Relaxed surfaces of InNa5O4 (Pmmn)

Miller indices refer to the conventional cell with roughly a = 7.5 Å, b = 7.4 Å, c = 5.5 Å. A slab's termination, or an adsorbate's site, needn't be the most stable one. Unless it was free, the lattice is the bulk crystal's, which may come from another functional.

A (101) slab (4 In, 20 Na and 16 O atoms), relaxed in RPBE:
40
Lattice="7.5658 0 0 0 9.6385 0 0 0 23.5942" pbc="T T F"
O 1.891 6.281 7.492
Na 0.274 4.808 7.701
Na 3.509 4.808 7.701
Na 0.083 0.611 8.14
Na 3.7 0.611 8.14
O 3.859 2.904 8.792
O 7.49 2.904 8.792
In 1.891 7.281 9.312
O 5.674 0.193 9.399
O 1.891 9.456 9.359
Na 5.674 7.422 9.533
In 5.674 2.333 9.681
Na 1.891 2.239 9.864
O 0.112 6.783 10.38
O 3.671 6.783 10.38
Na 0.082 4.474 10.806
Na 3.701 4.474 10.806
Na 3.811 9.208 10.884
Na 7.538 9.208 10.884
O 5.674 3.197 11.617
O 1.891 3.359 11.977
Na 0.028 6.986 12.71
Na 3.755 6.986 12.71
Na 3.865 2.082 12.788
Na 7.484 2.082 12.788
O 3.895 9.411 13.214
O 7.454 9.411 13.214
Na 5.674 4.317 13.73
In 1.891 4.223 13.913
Na 1.891 8.773 14.061
O 1.891 6.363 14.196
O 5.674 6.739 14.235
In 5.674 8.914 14.282
O 0.076 3.652 14.802
O 3.707 3.652 14.802
Na 3.866 5.945 15.455
Na 7.483 5.945 15.455
Na 4.056 1.748 15.894
Na 7.292 1.748 15.894
O 5.674 0.275 16.102

A (101) slab with H added as an adsorbate (1 H, 4 In, 20 Na and 16 O atoms), relaxed in RPBE with the first 25 atoms held:
41
Lattice="7.5658 0 0 0 9.6385 0 0 0 23.5942" pbc="T T F"
O 1.891 6.281 6.242
Na 0.274 4.808 6.451
Na 3.509 4.808 6.451
Na 0.083 0.611 6.89
Na 3.7 0.611 6.89
O 3.859 2.904 7.542
O 7.49 2.904 7.542
O 5.674 0.193 8.149
In 1.891 7.281 8.062
O 1.891 9.456 8.109
Na 5.674 7.422 8.283
In 5.674 2.333 8.431
Na 1.891 2.239 8.614
O 0.112 6.783 9.13
O 3.671 6.783 9.13
Na 0.082 4.474 9.556
Na 3.701 4.474 9.556
Na 3.811 9.208 9.634
Na 7.538 9.208 9.634
O 5.674 3.197 10.367
O 1.891 3.359 10.727
Na 3.865 2.082 11.538
Na 7.484 2.082 11.538
Na 0.028 6.986 11.46
Na 3.755 6.986 11.46
O 3.9 9.423 11.996
O 7.453 9.422 11.992
Na 5.676 4.304 12.495
In 1.892 4.226 12.653
O 1.892 6.369 12.925
Na 1.893 8.78 12.93
In 5.678 8.88 12.934
O 5.676 6.761 13.059
O 0.07 3.651 13.539
O 3.715 3.653 13.539
Na 3.83 5.926 14.244
Na 7.52 5.926 14.245
Na 3.895 1.828 14.766
Na 7.485 1.821 14.762
O 5.689 0.367 14.912
H 5.69 9.343 15.625
